Relaxed structures: R-3c PrAlO3(01-12) on C2/m As2Te3(001)

3 cells of PrAlO3(01-12) on 3 of As2Te3(001), with [20-2-1] along [1-10]; the film is strained by +4.7% and −0.5% in the plane and −1.6% along its normal. The learned potential PET-MAD placed the film on the substrate, for up to three pairs of terminations. DFT then relaxed up to 6 Å on each side of the interface, with the rest of the substrate held and the rest of the film rigid, and the same atoms of each slab alone.

The interface (30 Al, 36 As, 90 O, 30 Pr and 54 Te atoms), relaxed in r2SCAN+rVV10:
240
Lattice="2.0108 7.3267 0 -12.0649 0 0 0 0 64" pbc="T T F"
As -10.04 6.978 7.43
As -6.018 6.978 7.43
As -1.996 6.978 7.43
Te -8.04 2.103 8.277
Te -4.019 2.103 8.277
Te 0.003 2.103 8.277
Te -8.029 5.908 8.867
Te -4.007 5.908 8.867
Te 0.014 5.908 8.867
As -10.057 1.299 10.246
As -6.036 1.299 10.246
As -2.014 1.299 10.246
Te -10.053 3.805 11.343
Te -6.032 3.805 11.343
Te -2.01 3.805 11.343
Te -8.045 0.297 11.999
Te -4.023 0.297 11.999
Te -0.002 0.297 11.999
As -8.043 2.824 13.095
As -4.022 2.824 13.095
As 0 2.824 13.095
Te -8.043 5.442 14.555
Te -4.022 5.442 14.555
Te 0 5.442 14.555
Te -10.054 1.92 15.026
Te -6.032 1.92 15.026
Te -2.011 1.92 15.026
As -10.054 4.353 16.052
As -6.032 4.353 16.052
As -2.011 4.353 16.052
As -8.043 0.545 17.306
As -4.022 0.545 17.306
As 0 0.545 17.306
Te -8.043 2.978 18.333
Te -4.022 2.978 18.333
Te 0 2.978 18.333
Te -8.043 6.782 18.804
Te -4.022 6.782 18.804
Te 0 6.782 18.804
As -10.054 2.074 20.264
As -6.032 2.074 20.264
As -2.011 2.074 20.264
Te -10.054 4.606 21.349
Te -6.032 4.606 21.349
Te -2.011 4.606 21.349
Te -8.043 1.101 21.999
Te -4.022 1.101 21.999
Te 0 1.101 21.999
As -8.043 3.634 23.085
As -4.022 3.634 23.085
As 0 3.634 23.085
Te -8.043 6.252 24.544
Te -4.022 6.252 24.544
Te 0 6.252 24.544
Te -10.054 2.729 25.016
Te -6.032 2.729 25.016
Te -2.011 2.729 25.016
As -10.054 5.162 26.042
As -6.032 5.162 26.042
As -2.011 5.162 26.042
As -8.043 1.354 27.296
As -4.022 1.354 27.296
As 0 1.354 27.296
Te -8.043 3.788 28.323
Te -4.022 3.788 28.323
Te 0 3.788 28.323
Te -10.054 0.265 28.794
Te -6.032 0.265 28.794
Te -2.011 0.265 28.794
As -10.054 2.883 30.254
As -6.032 2.883 30.254
As -2.011 2.883 30.254
Te -6.051 5.444 31.299
Te -2.004 5.416 31.345
Te -9.995 5.376 31.453
Te -4.021 1.946 31.964
Te -0.012 1.862 31.952
Te -8.018 1.962 32.053
As -3.953 4.595 32.992
As -8.081 4.397 33.095
As 0.005 4.335 33.18
Te -3.979 7.201 34.296
Te 0.009 7.092 34.431
Te -10.047 3.083 34.799
Te -2.061 3.608 35.013
As -2.059 6.183 35.733
Te -8.789 6.934 36.122
Te -6.229 3.381 36.153
As -6.11 6.107 36.311
As -10.463 4.84 36.64
Pr -1.605 0.133 37.773
O -5.369 6.716 37.794
O -9.704 3.976 37.925
O -2.657 2.028 38.022
Pr -8.526 1.771 38.212
Pr -3.764 4.055 38.178
O -10.3 2.203 39.648
O -5.598 4.68 39.608
O -3.31 5.915 39.618
O -0.957 7.164 39.632
O -0.631 1.072 39.688
Al -5.2 6.546 39.705
O -6.766 1.175 39.846
Al -2.597 1.81 39.85
O -7.998 3.462 39.768
Al -9.935 4.205 39.766
Al -10.922 0.483 39.947
O -7.062 7.262 39.895
O -4.412 2.419 40.001
Al -6.216 2.993 39.984
O -2.088 3.657 40.028
O 0.288 4.79 39.953
Al -1.495 5.44 39.983
O -9.417 6.02 39.993
Pr -4.904 0.522 41.584
O -2.452 1.485 41.64
Pr -0.168 2.948 41.571
O -9.838 3.913 41.628
Pr -7.575 5.401 41.563
O -5.112 6.392 41.595
Pr 0.823 6.648 41.614
O -11.014 0.766 41.716
Pr -8.595 1.776 41.688
O -6.322 3.224 41.736
Pr -3.885 4.247 41.728
O -1.652 5.72 41.726
O -6.649 1.092 43.271
O -1.953 3.544 43.266
O 0.325 4.873 43.344
O -9.322 5.972 43.266
O -4.367 2.422 43.359
O -7.046 7.3 43.354
Al -10.931 0.509 43.533
Al -2.541 1.741 43.51
Al -6.235 2.961 43.54
Al -9.925 4.194 43.506
Al -1.524 5.412 43.534
Al -5.236 6.636 43.508
O -0.712 1.057 43.678
O -10.486 2.388 43.743
O -8.085 3.499 43.678
O -5.794 4.83 43.743
O -3.393 5.942 43.678
O -1.102 7.272 43.743
O -10.846 0.233 45.363
Pr -4.915 0.536 45.363
Pr -8.59 1.72 45.364
O -2.657 2.021 45.361
O -6.154 2.676 45.363
Pr -0.223 2.978 45.363
Pr -3.898 4.162 45.364
O -10.03 4.463 45.361
O -1.462 5.118 45.363
Pr -7.596 5.421 45.363
Pr 0.794 6.604 45.364
O -5.338 6.905 45.361
O -0.728 1.195 47.049
O -10.396 2.311 46.983
O -8.101 3.637 47.049
O -5.704 4.753 46.983
O -3.409 6.08 47.049
O -1.012 7.195 46.983
Al -10.956 0.51 47.212
Al -2.577 1.73 47.212
Al -6.264 2.952 47.212
Al -9.95 4.172 47.212
Al -1.572 5.394 47.212
Al -5.258 6.615 47.212
O -6.828 1.152 47.442
O -4.427 2.263 47.377
O -2.136 3.594 47.442
O 0.265 4.706 47.377
O -9.509 6.036 47.442
O -7.108 7.148 47.377
Pr -4.932 0.484 49.063
O -11.064 0.785 49.061
O -2.496 1.44 49.062
Pr -8.63 1.742 49.062
Pr -0.24 2.926 49.063
O -6.372 3.227 49.061
O -9.869 3.882 49.062
Pr -3.938 4.185 49.062
Pr -7.613 5.368 49.063
O -1.68 5.669 49.061
O -5.177 6.324 49.062
Pr 0.754 6.627 49.062
O -6.738 1.075 50.683
O -4.443 2.401 50.748
O -2.046 3.517 50.683
O 0.249 4.844 50.748
O -9.419 5.959 50.683
O -7.124 7.286 50.748
Al -10.984 0.494 50.912
Al -2.606 1.716 50.912
Al -6.292 2.936 50.912
Al -9.979 4.158 50.912
Al -1.601 5.379 50.912
Al -5.287 6.6 50.912
O -0.779 1.061 51.075
O -8.152 3.503 51.075
O -3.46 5.945 51.075
O -10.554 2.365 51.151
O -5.862 4.807 51.151
O -1.17 7.249 51.151
O -10.879 0.218 52.703
Pr -8.643 1.695 52.745
O -6.187 2.66 52.703
Pr -3.951 4.137 52.745
O -1.495 5.102 52.703
Pr 0.741 6.579 52.745
Pr -4.94 0.466 52.903
O -2.701 1.966 52.864
Pr -0.248 2.908 52.903
O -10.074 4.408 52.864
Pr -7.621 5.35 52.903
O -5.382 6.85 52.864
Al -10.971 0.45 54.452
O -0.696 1.047 54.519
O -10.443 2.245 54.503
Al -6.279 2.892 54.452
O -8.069 3.489 54.519
O -5.751 4.687 54.503
Al -1.587 5.334 54.452
O -3.377 5.931 54.519
O -1.059 7.13 54.503
O -9.211 0.007 54.802
Al -2.718 1.883 54.811
O -4.519 2.45 54.802
Al -10.091 4.325 54.811
O 0.172 4.892 54.802
Al -5.399 6.767 54.811
O -6.903 1.241 54.884
O -2.211 3.683 54.884
O -9.584 6.125 54.884
Pr -8.823 2.042 56.279
Pr -4.131 4.484 56.279
Pr 0.561 6.926 56.279
O -2.472 1.425 56.541
O -9.845 3.868 56.541
O -5.153 6.31 56.541

The strained slab of R-3c PrAlO3(01-12) alone (30 Al, 90 O and 30 Pr atoms), relaxed in r2SCAN+rVV10:
150
Lattice="2.0108 7.3267 0 -12.0649 0 0 0 0 32" pbc="T T F"
O -2.66 2.062 6.691
O -10.033 4.504 6.691
O -5.341 6.946 6.691
Pr -8.406 1.514 7.021
Pr -3.714 3.956 7.021
Pr 0.978 6.398 7.021
O -10.294 2.229 8.344
O -5.602 4.672 8.344
O -0.91 7.114 8.344
O -0.606 1.024 8.432
Al -2.427 1.619 8.407
O -7.979 3.466 8.432
Al -9.8 4.062 8.407
O -3.287 5.908 8.432
Al -5.109 6.504 8.407
O -4.43 2.432 8.749
O 0.262 4.874 8.749
O -7.111 7.317 8.749
Al -10.911 0.582 8.794
O -6.75 1.233 8.764
Al -6.219 3.024 8.794
O -2.058 3.675 8.764
Al -1.527 5.467 8.794
O -9.431 6.117 8.764
Pr -4.875 0.569 10.331
Pr -0.183 3.011 10.331
Pr -7.556 5.453 10.331
O -2.422 1.489 10.357
O -9.796 3.931 10.357
O -5.104 6.373 10.357
O -11.027 0.856 10.529
Pr -8.553 1.79 10.484
O -6.335 3.298 10.529
Pr -3.861 4.233 10.484
O -1.643 5.741 10.529
Pr 0.831 6.675 10.484
O -6.637 1.118 12.04
O -1.946 3.56 12.04
O -9.319 6.003 12.04
O -4.355 2.437 12.126
O 0.337 4.879 12.126
O -7.036 7.321 12.126
Al -10.915 0.553 12.325
Al -2.528 1.762 12.275
Al -6.223 2.995 12.325
Al -9.901 4.205 12.275
Al -1.531 5.437 12.325
Al -5.209 6.647 12.275
O -0.698 1.082 12.464
O -10.472 2.413 12.528
O -8.071 3.524 12.464
O -5.78 4.855 12.528
O -3.379 5.966 12.464
O -1.088 7.297 12.528
O -10.832 0.258 14.149
Pr -4.901 0.561 14.149
Pr -8.576 1.745 14.149
O -2.643 2.046 14.147
O -6.14 2.701 14.149
Pr -0.209 3.003 14.149
Pr -3.884 4.187 14.149
O -10.016 4.488 14.147
O -1.448 5.143 14.149
Pr -7.582 5.446 14.149
Pr 0.808 6.629 14.149
O -5.324 6.93 14.147
O -0.714 1.22 15.835
O -10.382 2.336 15.769
O -8.087 3.662 15.835
O -5.69 4.778 15.769
O -3.395 6.104 15.835
O -0.998 7.22 15.769
Al -10.942 0.534 15.998
Al -2.563 1.755 15.998
Al -6.25 2.977 15.998
Al -9.936 4.197 15.998
Al -1.558 5.419 15.998
Al -5.244 6.64 15.998
O -6.814 1.177 16.228
O -4.413 2.288 16.163
O -2.122 3.619 16.228
O 0.279 4.73 16.163
O -9.495 6.061 16.228
O -7.094 7.173 16.163
Pr -4.918 0.509 17.849
O -11.05 0.81 17.847
O -2.482 1.465 17.848
Pr -8.616 1.767 17.848
Pr -0.226 2.951 17.849
O -6.358 3.252 17.847
O -9.855 3.907 17.848
Pr -3.924 4.21 17.848
Pr -7.599 5.393 17.849
O -1.666 5.694 17.847
O -5.163 6.349 17.848
Pr 0.768 6.652 17.848
O -6.724 1.1 19.468
O -4.429 2.426 19.534
O -2.032 3.542 19.468
O 0.263 4.868 19.534
O -9.405 5.984 19.468
O -7.11 7.311 19.534
Al -10.97 0.519 19.698
Al -2.592 1.741 19.698
Al -6.278 2.961 19.698
Al -9.965 4.183 19.698
Al -1.586 5.404 19.698
Al -5.273 6.625 19.698
O -0.764 1.086 19.86
O -10.54 2.39 19.937
O -8.137 3.528 19.86
O -5.848 4.832 19.937
O -3.446 5.97 19.86
O -1.156 7.274 19.937
O -10.865 0.242 21.488
Pr -8.629 1.72 21.531
O -6.173 2.685 21.488
Pr -3.937 4.162 21.531
O -1.481 5.127 21.488
Pr 0.755 6.604 21.531
Pr -4.926 0.491 21.689
O -2.687 1.991 21.65
Pr -0.234 2.933 21.689
O -10.06 4.433 21.65
Pr -7.607 5.375 21.689
O -5.368 6.875 21.65
Al -10.957 0.475 23.238
Al -6.265 2.917 23.238
Al -1.573 5.359 23.238
O -0.682 1.072 23.305
O -10.429 2.27 23.289
O -8.055 3.514 23.305
O -5.737 4.712 23.289
O -3.363 5.956 23.305
O -1.045 7.154 23.289
O -9.197 0.032 23.587
Al -2.704 1.908 23.596
O -4.505 2.474 23.587
Al -10.077 4.35 23.596
O 0.186 4.917 23.587
Al -5.385 6.792 23.596
O -6.889 1.266 23.67
O -2.197 3.708 23.67
O -9.57 6.15 23.67
Pr -8.809 2.067 25.064
Pr -4.117 4.509 25.064
Pr 0.575 6.951 25.064
O -2.458 1.45 25.327
O -9.831 3.893 25.327
O -5.139 6.335 25.327
